Relaxed structures: In0.25Ga0.75As0.8125P0.1875/In0.4375Al0.5625P on GaAs(001)

Each layer is strained to the substrate's lattice, and an alloy is one quasirandom cell.

A superlattice of the two layers (Al14As19Ga17In17P29), relaxed in r2SCAN:
96
Lattice="7.9917 0 0 0 7.9917 0 0 0 34.2382" pbc="T T T"
In 7.912 4.035 0.717
In 7.962 7.951 0.698
Ga 4.08 4.016 0.764
Ga 4.043 7.97 0.778
As 2.088 4.076 2.137
As 2.075 7.906 2.205
P 5.903 4.007 2.269
As 5.934 7.989 2.316
Ga 5.952 5.933 3.649
In 1.986 2.029 3.697
Ga 5.986 2.068 3.664
Ga 2.047 5.955 3.655
As 7.99 5.888 5.003
P 7.875 2.116 5.084
As 4.006 5.974 5.132
As 4.092 2.009 5.197
In 7.972 0.026 6.498
Ga 7.928 3.977 6.538
Ga 4.02 7.976 6.547
Ga 4.052 4.003 6.584
As 2.002 3.986 7.926
P 5.986 4.002 7.949
As 2.092 0.004 8.022
As 5.903 7.983 8.045
Ga 5.96 5.923 9.345
Ga 2.048 2.029 9.397
Ga 5.952 2.065 9.351
Ga 2.047 5.957 9.388
As 7.981 2.022 10.694
As 7.976 5.963 10.677
As 4.016 2.037 10.87
As 4.032 5.95 10.857
Ga 4.032 7.987 12.245
Ga 4.052 3.997 12.346
In 7.96 7.978 12.276
In 7.93 4.004 12.353
As 2.11 7.911 13.725
As 5.882 0.02 13.825
P 5.88 3.977 13.85
As 2.102 4.068 13.776
Ga 5.94 2.038 15.25
Ga 2.083 6.003 15.223
Ga 5.915 5.955 15.166
In 2.023 1.979 15.289
As 7.974 5.993 16.468
P 7.868 2.001 16.6
As 4.027 6 16.732
As 4.091 1.992 16.858
In 7.944 4.001 18.123
In 7.929 7.988 18.122
Al 4.021 4.029 18.19
Al 4.033 7.959 18.225
P 2.078 4.087 19.513
P 2.061 7.904 19.535
P 5.889 4.009 19.632
P 5.908 7.983 19.675
Al 2.026 5.981 20.921
In 2.038 2.012 20.969
Al 5.947 2.019 20.956
Al 5.956 5.977 20.963
P 0.002 5.896 22.2
P 7.875 2.098 22.313
P 3.984 5.995 22.312
P 4.11 1.998 22.439
Al 4.018 4.032 23.681
Al 7.956 4.032 23.674
Al 4.023 7.958 23.685
In 7.951 7.959 23.687
P 2 4 24.93
P 2.103 0.003 25.026
P 5.978 4.112 25.043
P 5.874 7.884 25.141
In 2.054 2.028 26.519
In 5.945 2.025 26.518
In 2.051 5.971 26.522
Al 5.95 5.974 26.521
P 7.887 5.989 27.848
P 0.006 2.003 27.966
P 4.113 5.973 28.03
P 3.999 2.013 28.145
Al 4.029 4.025 29.413
In 7.954 4.034 29.441
Al 4.026 7.959 29.384
In 7.962 7.954 29.428
P 2.119 4.116 30.784
P 2.124 7.874 30.779
P 5.865 0.003 30.874
P 5.866 3.992 30.898
In 2.083 2.002 32.182
Al 5.926 1.99 32.204
Al 2.086 5.992 32.21
Al 5.931 6.002 32.179
P 7.985 5.989 33.353
P 7.899 2 33.469
P 4.037 5.998 33.633
P 4.107 1.993 33.725
